Relaxed structures: Immm Nb3B4(101) on Ia-3 In2O3(110)

3 cells of Nb3B4(101) on 1 of In2O3(110), with [1-3-1] along [1-1-1]; the film is strained by +2.6% and −0.4% in the plane and −0.4% along its normal. The learned potential PET-MAD placed the film on the substrate, for up to three pairs of terminations. DFT then relaxed up to 6 Å on each side of the interface, with the rest of the substrate held and the rest of the film rigid, and the same atoms of each slab alone.

The interface (48 B, 48 In, 36 Nb and 72 O atoms), relaxed in r2SCAN+rVV10:
204
Lattice="8.7904 0 0 -2.9301 8.2877 0 0 0 48" pbc="T T F"
O 0.902 1.306 7.366
O 0.32 7.02 7.358
O 5.418 1.057 7.466
O 3.664 4.838 7.536
In 4.798 3.086 7.582
O 6.845 3.385 7.612
In 1.691 5.518 7.632
In 7.545 1.299 7.666
O 5 7.516 7.656
In -1.684 7.495 7.804
O 0.865 4.147 8.947
In 4.213 0.156 8.982
O 3.604 2.319 9.102
O 6.551 5.867 9.234
In 4.423 6.233 9.222
In 1.469 2.082 9.28
O 2.29 6.598 9.378
In -1.246 4.022 9.53
O 2.134 0.012 9.633
O -0.659 1.901 9.664
O 5.002 0.757 10.922
In 1.678 5.042 10.867
O 3.889 4.952 10.942
O 5.015 7.529 10.927
In 4.196 2.835 11.13
In -1.663 6.976 11.092
O 6.278 3.258 11.194
O -0.416 5.165 11.243
O 1.969 2.919 11.257
In 7.112 1.171 11.353
O 1.973 6.181 12.62
In 4.199 6.355 12.639
O -0.69 8.175 12.556
O -0.429 2.224 12.816
In 4.395 0 12.88
In -1.465 4.144 12.88
O 6.29 6.064 12.943
In 1.661 1.933 13.12
O 3.887 2.107 13.139
O 6.55 0.113 13.203
In -1.269 7.113 14.433
O 6.29 3.129 14.51
O 3.887 5.387 14.514
O -0.429 5.049 14.574
In 7.522 1.314 14.674
In 1.661 5.458 14.674
O 0.853 0.757 14.837
O 1.973 3.35 14.774
O 0.853 7.533 14.834
In 4.199 3.247 14.915
O 3.783 8.286 16.145
In 7.129 4.283 16.228
O -2.24 6.439 16.209
O 3.62 1.735 16.405
In 1.465 2.072 16.468
O -0.69 2.408 16.532
In 4.395 6.216 16.468
O 2.24 5.992 16.728
In 1.661 8.149 16.709
O 5.007 4.146 16.792
In 7.522 0.897 18.022
O 2.077 3.387 18.099
O -0.853 4.899 18.103
O 0.957 0.794 18.163
In 4.199 2.83 18.263
In -1.662 6.974 18.263
O 5.431 1.015 18.426
O 4.903 7.044 18.422
O 0.429 7.383 18.362
In 1.269 5.319 18.503
O 5.17 4.031 19.734
O 7.833 2.037 19.797
In 1.269 2.211 19.816
O 2.501 6.368 19.993
In 4.395 0 20.057
O 3.36 1.92 20.121
In -1.465 4.144 20.057
In 4.592 6.077 20.298
O -1.973 6.25 20.317
O 0.69 4.257 20.38
In 4.592 2.969 21.611
O 0.957 1.243 21.692
O 0.429 7.272 21.688
O 5.431 0.905 21.752
In 7.522 1.314 21.851
In 1.661 5.458 21.851
O 6.713 3.389 22.011
O 3.783 4.901 22.015
O 4.903 7.494 21.951
In -1.661 7.391 22.092
O 3.579 2.224 23.322
O 0.844 4.158 23.326
In 4.166 0.112 23.41
In 1.439 2.054 23.645
O 6.543 5.944 23.647
In 4.398 6.248 23.675
O 2.246 6.585 23.67
O 8.12 1.815 23.831
In -1.256 4.066 23.85
O -0.867 8.27 24.059
In 4.191 2.883 25.236
In 1.611 5.105 25.186
O 6.276 3.2 25.325
O 3.809 4.935 25.258
O 4.97 0.765 25.381
In 7.093 1.104 25.48
O 4.909 7.445 25.506
O 1.961 2.917 25.556
In -1.681 6.987 25.595
O -0.448 5.111 25.678
O 2.021 6.409 26.801
O -0.61 2.018 26.968
O 2.236 0.081 27.055
O 6.232 5.718 27.138
In 7.215 3.834 27.173
In 4.035 5.968 27.161
In 4.383 0.02 27.297
O 4.253 2.76 27.297
In 1.416 2.266 27.457
O -2.725 7.832 28.62
Nb 4.247 2.939 29.136
Nb 2.142 0.014 29.179
Nb 6.233 5.809 29.183
B 4.535 0.588 29.598
B 6.526 3.427 29.606
B -0.331 6.145 29.658
B 2.965 7.936 30.041
B 7.877 2.462 30.065
B 1.021 5.181 30.05
Nb 8.176 0.148 30.304
Nb 1.421 2.863 30.304
Nb 3.34 5.612 30.257
B 3.426 1.378 30.789
B 5.422 4.201 30.826
B -1.401 6.899 30.952
Nb 5.926 1.739 31.222
Nb -0.909 4.503 31.281
Nb 1.031 7.239 31.27
B -0.401 2.091 31.705
B 1.541 4.829 31.693
B 3.482 7.573 31.691
Nb 1.602 0.645 32.195
Nb 3.569 3.395 32.185
Nb 5.5 6.174 32.194
B 3.928 1.061 32.578
B 5.887 3.839 32.595
B -0.953 6.592 32.637
B 5.358 0.051 33.002
B 7.319 2.823 33.012
B 0.486 5.571 33.023
Nb 7.679 0.49 33.361
Nb 0.853 3.248 33.374
Nb 2.803 6.002 33.362
B 2.888 1.807 33.895
B 4.841 4.572 33.899
B -2 7.336 33.914
Nb 5.338 2.144 34.304
Nb -1.504 4.911 34.319
Nb 0.453 7.67 34.316
B 7.783 2.475 34.72
B 0.946 5.238 34.72
B 2.899 8 34.72
Nb 1.059 1.038 35.273
Nb 3.012 3.801 35.273
Nb 4.966 6.564 35.273
B 3.369 1.469 35.632
B 5.322 4.231 35.632
B -1.514 6.994 35.632
B 4.801 0.452 36.036
B 6.755 3.215 36.036
B -0.082 5.977 36.036
Nb 7.106 0.893 36.41
Nb 0.269 3.655 36.41
Nb 2.222 6.418 36.41
B 2.319 2.211 36.925
B 4.273 4.974 36.925
B -2.564 7.737 36.925
Nb 4.79 2.534 37.361
Nb 6.744 5.297 37.361
Nb -0.093 8.059 37.361
B 5.288 0.107 37.794
B 7.241 2.87 37.794
B 0.404 5.633 37.794
Nb 0.455 1.454 38.331
Nb 2.409 4.217 38.331
Nb 4.362 6.979 38.331
B 2.79 1.873 38.627
B 4.744 4.636 38.627
B -2.093 7.398 38.627
B 4.207 0.872 39.008
B 6.16 3.635 39.008
B -0.677 6.397 39.008
Nb 6.549 1.288 39.597
Nb -0.288 4.05 39.597
Nb 1.665 6.813 39.597
B 1.802 2.573 39.886
B 3.755 5.336 39.886
B 5.709 8.098 39.886
Nb 2.23 0.195 40.317
Nb 4.184 2.958 40.317
Nb 6.137 5.72 40.317
B 4.562 0.624 40.646
B 6.515 3.386 40.646
B -0.322 6.149 40.646

The strained slab of Immm Nb3B4(101) alone (48 B and 36 Nb atoms), relaxed in r2SCAN+rVV10:
84
Lattice="8.7904 0 0 -2.9301 8.2877 0 0 0 25.6" pbc="T T F"
Nb 2.278 0.165 7.118
Nb 4.231 2.928 7.118
Nb 6.185 5.69 7.118
B 4.499 0.667 7.491
B 6.453 3.429 7.491
B -0.384 6.192 7.491
B 7.849 2.441 7.874
B 1.012 5.204 7.874
B 2.965 7.966 7.874
Nb 8.242 0.092 8.147
Nb 1.405 2.855 8.147
Nb 3.358 5.617 8.147
B 3.442 1.414 8.729
B 5.396 4.177 8.729
B -1.442 6.939 8.729
Nb 5.927 1.728 9.119
Nb -0.91 4.491 9.119
Nb 1.044 7.253 9.119
B -0.415 2.07 9.528
B 1.538 4.832 9.528
B 3.491 7.595 9.528
Nb 1.613 0.636 10.057
Nb 3.567 3.398 10.057
Nb 5.52 6.161 10.057
B 3.933 1.067 10.459
B 5.887 3.829 10.459
B -0.95 6.592 10.459
B 5.374 0.047 10.858
B 7.328 2.81 10.858
B 0.491 5.572 10.858
Nb 7.69 0.481 11.205
Nb 0.853 3.244 11.205
Nb 2.806 6.006 11.205
B 2.895 1.804 11.764
B 4.848 4.567 11.764
B -1.989 7.329 11.764
Nb 5.34 2.143 12.176
Nb -1.497 4.906 12.176
Nb 0.457 7.668 12.176
B 7.785 2.474 12.574
B 0.948 5.237 12.574
B 2.901 8 12.574
Nb 1.061 1.038 13.127
Nb 3.014 3.8 13.127
Nb 4.968 6.563 13.127
B 3.371 1.468 13.487
B 5.324 4.231 13.487
B -1.513 6.993 13.487
B 4.803 0.452 13.891
B 6.756 3.214 13.891
B -0.081 5.977 13.891
Nb 7.108 0.892 14.264
Nb 0.271 3.655 14.264
Nb 2.224 6.418 14.264
B 2.321 2.211 14.779
B 4.275 4.973 14.779
B -2.562 7.736 14.779
Nb 4.792 2.534 15.215
Nb 6.746 5.296 15.215
Nb -0.091 8.059 15.215
B 5.29 0.107 15.649
B 7.243 2.87 15.649
B 0.406 5.632 15.649
Nb 0.457 1.454 16.186
Nb 2.41 4.216 16.186
Nb 4.364 6.979 16.186
B 2.792 1.873 16.481
B 4.746 4.635 16.481
B -2.091 7.398 16.481
B 4.209 0.872 16.862
B 6.162 3.634 16.862
B -0.675 6.397 16.862
Nb 6.551 1.287 17.451
Nb -0.286 4.05 17.451
Nb 1.667 6.812 17.451
B 1.804 2.573 17.74
B 3.757 5.335 17.74
B 5.711 8.098 17.74
Nb 2.232 0.195 18.171
Nb 4.186 2.957 18.171
Nb 6.139 5.72 18.171
B 4.564 0.623 18.5
B 6.517 3.386 18.5
B -0.32 6.148 18.5

The interface (48 B, 48 In, 36 Nb and 72 O atoms), relaxed in r2SCAN+rVV10:
204
Lattice="8.7904 0 0 -2.9301 8.2877 0 0 0 48" pbc="T T F"
O 5.238 4.043 7.329
O 7.971 2.082 7.387
O 3.271 1.745 7.559
In 1.256 2.319 7.627
O 2.665 6.654 7.558
In -1.455 4.167 7.749
In 1.458 8.286 7.741
O 0.714 4.318 7.841
In 4.649 6.015 7.918
O -2.014 6.248 7.861
In 4.574 2.972 9.07
O 5.415 0.959 9.314
In 1.666 5.467 9.331
O 0.418 7.234 9.255
O 0.979 1.196 9.351
In 7.533 1.316 9.405
O 6.699 3.355 9.636
O 3.728 4.884 9.56
O 4.901 7.501 9.554
In -1.678 7.342 9.651
O 3.621 2.295 10.91
O 0.862 4.142 10.85
In 4.191 0.141 10.987
In 1.471 2.06 11.248
O 6.532 5.861 11.154
In 4.378 6.213 11.214
O 2.234 6.554 11.249
O 8.112 1.843 11.482
In -1.255 3.996 11.463
O -0.832 8.263 11.535
O 5.007 0.755 12.836
In 1.661 5.041 12.755
O 5.007 7.531 12.832
O 3.887 4.938 12.896
In 4.199 2.83 12.996
In -1.662 6.974 12.996
O 6.29 3.239 13.096
In 7.129 1.175 13.236
O 1.973 2.9 13.156
O -0.429 5.159 13.159
O 1.973 6.181 14.531
In 4.199 6.355 14.55
O -0.69 8.175 14.467
O -0.429 2.224 14.726
In 4.395 0 14.79
In -1.465 4.144 14.79
O 6.29 6.064 14.854
In 1.661 1.933 15.031
O 3.887 2.107 15.05
O 6.55 0.113 15.114
In -1.269 7.113 16.344
O 6.29 3.129 16.421
O 3.887 5.387 16.425
O -0.429 5.049 16.485
In 7.522 1.314 16.584
In 1.661 5.458 16.584
O 0.853 0.757 16.748
O 1.973 3.35 16.684
O 0.853 7.533 16.744
In 4.199 3.247 16.825
In 7.129 4.283 18.138
O -2.24 6.439 18.119
O 3.783 8.286 18.056
O 3.62 1.735 18.315
In 1.465 2.072 18.379
O -0.69 2.408 18.443
In 4.395 6.216 18.379
O 2.24 5.992 18.638
In 1.661 8.149 18.619
O 5.007 4.146 18.702
In 7.522 0.897 19.933
O 2.077 3.387 20.01
O -0.853 4.899 20.013
O 0.957 0.794 20.073
In 4.199 2.83 20.173
In -1.662 6.974 20.173
O 5.431 1.015 20.337
O 4.903 7.044 20.333
O 0.429 7.383 20.273
In 1.269 5.319 20.414
O 5.17 4.031 21.644
O 7.833 2.037 21.708
In 1.269 2.211 21.727
O 2.501 6.368 21.904
In 4.395 0 21.968
O 3.36 1.92 22.031
In -1.465 4.144 21.968
In 4.592 6.077 22.208
O -1.973 6.25 22.227
O 0.69 4.257 22.291
In 4.594 2.965 23.525
O 0.962 1.252 23.61
O 0.416 7.275 23.605
O 5.409 0.931 23.671
In 7.515 1.313 23.745
In 1.664 5.442 23.784
O 4.904 7.494 23.828
O 6.716 3.392 23.915
O 3.776 4.872 23.869
In -1.671 7.415 23.985
O 0.916 4.112 25.23
In 4.155 0.137 25.284
O 3.604 2.252 25.385
O 6.628 5.89 25.458
In 4.452 6.132 25.48
In 1.435 2.114 25.578
O 2.289 6.638 25.561
In -1.14 4.063 25.723
O 8.079 1.857 25.784
O 2.05 0.071 25.925
O 3.76 4.751 26.902
O 5.026 7.453 27.005
O 4.992 0.622 27.241
O 6.33 3.307 27.283
In -1.778 7.083 27.34
In 4.158 2.835 27.364
O -0.242 5.351 27.357
In 1.999 5.651 27.435
In 7.304 1.012 27.534
O 1.34 2.743 27.847
Nb 4.654 0.315 29.174
Nb 6.564 3.234 29.215
Nb -0.262 5.783 29.272
Nb 0.835 2.971 29.6
B -0.565 8.066 29.634
B 4.34 2.629 29.702
B 6.297 5.468 29.722
B 1.022 0.755 30.087
B 3 3.603 30.131
B 4.909 6.381 30.128
Nb 2.577 5.941 30.342
Nb 7.461 0.414 30.358
B 5.431 1.837 30.87
B 0.541 7.373 30.894
B -1.449 4.672 30.961
Nb 2.936 1.519 31.304
Nb 4.898 4.329 31.325
Nb -1.954 7.066 31.362
B 0.492 1.205 31.707
B 2.434 3.962 31.734
B 4.388 6.728 31.762
Nb 7.27 2.638 32.22
Nb 0.423 5.378 32.236
Nb 2.368 8.149 32.249
B 4.941 2.202 32.632
B 0.052 7.714 32.643
B 6.891 4.966 32.668
B 3.5 3.212 33.047
B 1.544 0.453 33.053
B 5.442 5.985 33.072
Nb 8.016 0.028 33.413
Nb 1.168 2.787 33.385
Nb 3.131 5.539 33.416
B 5.984 1.47 33.937
B 1.094 6.981 33.944
B -0.852 4.222 33.951
Nb 3.527 1.124 34.355
Nb 5.49 3.886 34.365
Nb -1.359 6.639 34.369
B 1.068 0.777 34.763
B 3.022 3.54 34.763
B 4.975 6.302 34.763
Nb 7.815 2.247 35.316
Nb 0.978 5.009 35.316
Nb 2.931 7.772 35.316
B 5.497 1.806 35.676
B -1.34 4.568 35.676
B 0.614 7.331 35.676
B 2.108 0.054 36.08
B 4.061 2.817 36.08
B 6.015 5.579 36.08
Nb 1.755 2.374 36.453
Nb 3.709 5.137 36.453
Nb 5.662 7.899 36.453
B 6.547 1.063 36.968
B -0.29 3.826 36.968
B 1.664 6.588 36.968
Nb 4.075 0.738 37.404
Nb 6.028 3.501 37.404
Nb -0.809 6.263 37.404
B 1.621 0.398 37.838
B 3.574 3.161 37.838
B 5.528 5.923 37.838
Nb -0.382 1.816 38.375
Nb 1.571 4.578 38.375
Nb 3.525 7.341 38.375
B 6.071 1.395 38.67
B -0.766 4.157 38.67
B 1.188 6.92 38.67
B 4.656 2.397 39.051
B 6.609 5.159 39.051
B -0.228 7.922 39.051
Nb 2.313 1.981 39.64
Nb 4.267 4.743 39.64
Nb -2.57 7.506 39.64
B 7.061 0.696 39.929
B 0.224 3.459 39.929
B 2.177 6.221 39.929
Nb 4.676 0.307 40.36
Nb 6.63 3.07 40.36
Nb -0.207 5.832 40.36
B 4.303 2.648 40.69
B 6.256 5.411 40.69
B -0.581 8.174 40.69

The interface (48 B, 48 In, 36 Nb and 72 O atoms), relaxed in r2SCAN+rVV10:
204
Lattice="8.7904 0 0 -2.9301 8.2877 0 0 0 48" pbc="T T F"
O 0.902 1.306 7.463
O 0.32 7.02 7.455
O 5.418 1.057 7.563
O 3.664 4.838 7.633
In 4.798 3.086 7.679
O 6.845 3.385 7.709
In 1.691 5.518 7.729
In 7.545 1.299 7.763
O 5 7.516 7.753
In -1.684 7.495 7.901
O 0.865 4.147 9.044
In 4.213 0.156 9.08
O 3.604 2.319 9.2
O 6.551 5.867 9.332
In 4.423 6.233 9.32
In 1.469 2.082 9.378
O 2.29 6.598 9.475
In -1.246 4.022 9.627
O 2.134 0.012 9.73
O -0.659 1.901 9.761
O 5.002 0.757 11.02
In 1.678 5.042 10.964
O 3.889 4.952 11.039
O 5.015 7.529 11.024
In 4.196 2.835 11.227
In -1.663 6.976 11.19
O 6.278 3.258 11.291
O -0.416 5.165 11.341
O 1.969 2.919 11.354
In 7.112 1.171 11.451
O 1.973 6.181 12.717
In 4.199 6.355 12.736
O -0.69 8.175 12.654
O -0.429 2.224 12.913
In 4.395 0 12.977
In -1.465 4.144 12.977
O 6.29 6.064 13.041
In 1.661 1.933 13.218
O 3.887 2.107 13.237
O 6.55 0.113 13.3
In -1.269 7.113 14.531
O 6.29 3.129 14.608
O 3.887 5.387 14.612
O -0.429 5.049 14.672
In 7.522 1.314 14.771
In 1.661 5.458 14.771
O 0.853 0.757 14.935
O 1.973 3.35 14.871
O 0.853 7.533 14.931
In 4.199 3.247 15.012
O 3.783 8.286 16.242
In 7.129 4.283 16.325
O -2.24 6.439 16.306
O 3.62 1.735 16.502
In 1.465 2.072 16.566
O -0.69 2.408 16.629
In 4.395 6.216 16.566
O 2.24 5.992 16.825
In 1.661 8.149 16.806
O 5.007 4.146 16.889
In 7.522 0.897 18.119
O 2.077 3.387 18.197
O -0.853 4.899 18.2
O 0.957 0.794 18.26
In 4.199 2.83 18.36
In -1.662 6.974 18.36
O 5.431 1.015 18.523
O 4.903 7.044 18.52
O 0.429 7.383 18.46
In 1.269 5.319 18.601
O 5.17 4.031 19.831
O 7.833 2.037 19.895
In 1.269 2.211 19.914
O 2.501 6.368 20.091
In 4.395 0 20.154
O 3.36 1.92 20.218
In -1.465 4.144 20.154
In 4.592 6.077 20.395
O -1.973 6.25 20.414
O 0.69 4.257 20.478
In 4.592 2.969 21.708
O 5.431 0.905 21.849
O 0.957 1.243 21.789
O 0.429 7.272 21.785
In 7.522 1.314 21.949
In 1.661 5.458 21.949
O 4.903 7.494 22.048
O 6.713 3.389 22.108
O 3.783 4.901 22.112
In -1.661 7.391 22.189
O 3.605 2.234 23.438
O 0.832 4.172 23.431
In 4.171 0.118 23.524
In 1.455 2.069 23.686
O 6.559 5.924 23.739
In 4.405 6.234 23.736
O 2.252 6.589 23.761
O 8.117 1.825 23.96
In -1.267 4.037 23.964
O -0.868 8.278 24.173
O 3.801 4.925 25.33
In 1.591 5.132 25.279
In 4.195 2.868 25.399
O 4.939 0.757 25.528
O 6.254 3.227 25.471
O 4.951 7.473 25.506
In 7.042 1.114 25.61
O 1.994 2.922 25.587
In -1.656 6.922 25.683
O -0.471 5.076 25.814
O 1.991 6.467 26.847
O -0.689 2.074 27.108
In 4.056 6.15 27.077
In 1.348 1.952 27.234
O -0.757 8.243 27.211
In 7.133 3.888 27.35
O 6.192 5.803 27.367
In 4.345 0.029 27.532
O 4.32 2.584 27.499
O 4.373 8.105 28.304
B 5.531 8.066 29.035
B 3.616 5.282 29.206
B 1.661 2.653 29.255
Nb 4.029 2.97 29.295
Nb 1.958 0.091 29.452
Nb 6.041 5.713 29.474
B 4.478 0.49 29.871
B 6.462 3.346 29.869
B -0.426 6.087 29.942
Nb -0.299 1.931 30.298
Nb 1.639 4.673 30.265
Nb 3.594 7.356 30.286
B 5.877 7.808 30.747
B 2.038 2.266 30.81
B 4.001 5.042 30.817
B 3.449 1.248 31.108
B 5.421 4.042 31.151
B -1.469 6.804 31.174
Nb 5.772 1.712 31.459
Nb -1.046 4.468 31.523
Nb 0.879 7.214 31.506
B 7.779 0.284 32.009
B 0.955 3.037 32.026
B 2.906 5.801 32.039
Nb 3.419 3.366 32.445
Nb 1.446 0.607 32.463
Nb 5.364 6.143 32.471
B 3.924 0.931 32.861
B 5.88 3.698 32.876
B -0.978 6.47 32.892
Nb 7.924 2.255 33.411
Nb 1.094 5.014 33.412
Nb 3.04 7.781 33.403
B 1.44 2.694 33.782
B 3.394 5.455 33.785
B 5.346 8.222 33.778
B 2.877 1.665 34.169
B 4.834 4.435 34.18
B -2.008 7.202 34.188
Nb 5.188 2.104 34.547
Nb -1.649 4.866 34.547
Nb 0.304 7.629 34.547
B 7.256 0.668 35.1
B 0.419 3.431 35.1
B 2.372 6.193 35.1
Nb 0.912 0.999 35.501
Nb 2.865 3.762 35.501
Nb 4.819 6.524 35.501
B 3.365 1.33 35.908
B 5.318 4.093 35.908
B -1.519 6.855 35.908
Nb 7.364 2.654 36.46
Nb 0.527 5.416 36.46
Nb 2.48 8.179 36.46
B 7.723 0.325 36.815
B 0.886 3.088 36.815
B 2.839 5.851 36.815
B 2.323 2.07 37.205
B 4.277 4.832 37.205
B -2.56 7.595 37.205
Nb 4.646 2.5 37.63
Nb 6.599 5.263 37.63
Nb -0.238 8.025 37.63
B 6.662 1.076 38.136
B -0.175 3.838 38.136
B 1.779 6.601 38.136
Nb 0.327 1.411 38.552
Nb 2.281 4.173 38.552
Nb 4.234 6.936 38.552
B 2.801 1.732 38.936
B 4.755 4.494 38.936
B -2.082 7.257 38.936
Nb 4.85 0.284 39.546
Nb 6.804 3.047 39.546
Nb -0.033 5.81 39.546
B 7.188 0.704 39.793
B 0.351 3.467 39.793
B 2.304 6.229 39.793
B 1.743 2.481 40.168
B 3.696 5.244 40.168
B 5.65 8.006 40.168
Nb 1.997 0.231 40.573
Nb 3.95 2.993 40.573
Nb 5.904 5.756 40.573

The strained slab of Immm Nb3B4(101) alone (48 B and 36 Nb atoms), relaxed in r2SCAN+rVV10:
84
Lattice="8.7904 0 0 -2.9301 8.2877 0 0 0 25.6" pbc="T T F"
B 1.676 2.521 7.088
B 3.629 5.283 7.088
B 5.583 8.046 7.088
Nb 2.053 0.181 7.438
Nb 4.006 2.944 7.438
Nb 5.96 5.706 7.438
B 4.452 0.557 7.851
B 6.405 3.32 7.851
B -0.432 6.082 7.851
Nb -0.319 1.859 8.135
Nb 1.634 4.622 8.135
Nb 3.588 7.384 8.135
B 2.028 2.272 8.728
B 3.981 5.034 8.728
B 5.935 7.797 8.728
B 3.454 1.262 9.106
B 5.407 4.025 9.106
B -1.429 6.787 9.106
Nb 5.785 1.686 9.422
Nb -1.052 4.448 9.422
Nb 0.902 7.211 9.422
B 7.789 0.271 9.932
B 0.952 3.033 9.932
B 2.906 5.796 9.932
Nb 1.466 0.597 10.38
Nb 3.419 3.36 10.379
Nb 5.373 6.122 10.379
B 3.925 0.927 10.812
B 5.878 3.69 10.812
B -0.959 6.452 10.812
Nb 7.933 2.244 11.329
Nb 1.096 5.006 11.329
Nb 3.049 7.769 11.329
B 1.446 2.686 11.71
B 3.399 5.448 11.71
B 5.353 8.211 11.71
B 2.882 1.666 12.115
B 4.836 4.429 12.115
B -2.001 7.191 12.115
Nb 5.191 2.097 12.476
Nb -1.645 4.859 12.476
Nb 0.308 7.622 12.476
B 7.26 0.661 13.029
B 0.422 3.424 13.029
B 2.376 6.186 13.029
Nb 0.915 0.992 13.429
Nb 2.869 3.755 13.429
Nb 4.822 6.518 13.429
B 3.368 1.323 13.837
B 5.322 4.086 13.837
B -1.515 6.848 13.837
Nb 7.367 2.647 14.389
Nb 0.53 5.409 14.389
Nb 2.484 8.172 14.389
B 7.726 0.318 14.744
B 0.889 3.081 14.744
B 2.843 5.843 14.744
B 2.327 2.062 15.134
B 4.28 4.825 15.134
B -2.557 7.588 15.134
Nb 4.649 2.493 15.559
Nb 6.603 5.256 15.559
Nb -0.234 8.018 15.559
B 6.666 1.069 16.065
B -0.171 3.831 16.065
B 1.782 6.594 16.065
Nb 0.331 1.404 16.48
Nb 2.284 4.166 16.48
Nb 4.237 6.929 16.48
B 2.805 1.724 16.864
B 4.758 4.487 16.864
B -2.079 7.25 16.864
Nb 4.854 0.278 17.474
Nb 6.807 3.04 17.474
Nb -0.03 5.803 17.474
B 7.191 0.697 17.722
B 0.354 3.46 17.722
B 2.308 6.222 17.722
B 1.746 2.474 18.096
B 3.7 5.237 18.096
B 5.653 7.999 18.096
Nb 2 0.224 18.502
Nb 3.954 2.986 18.502
Nb 5.907 5.749 18.502
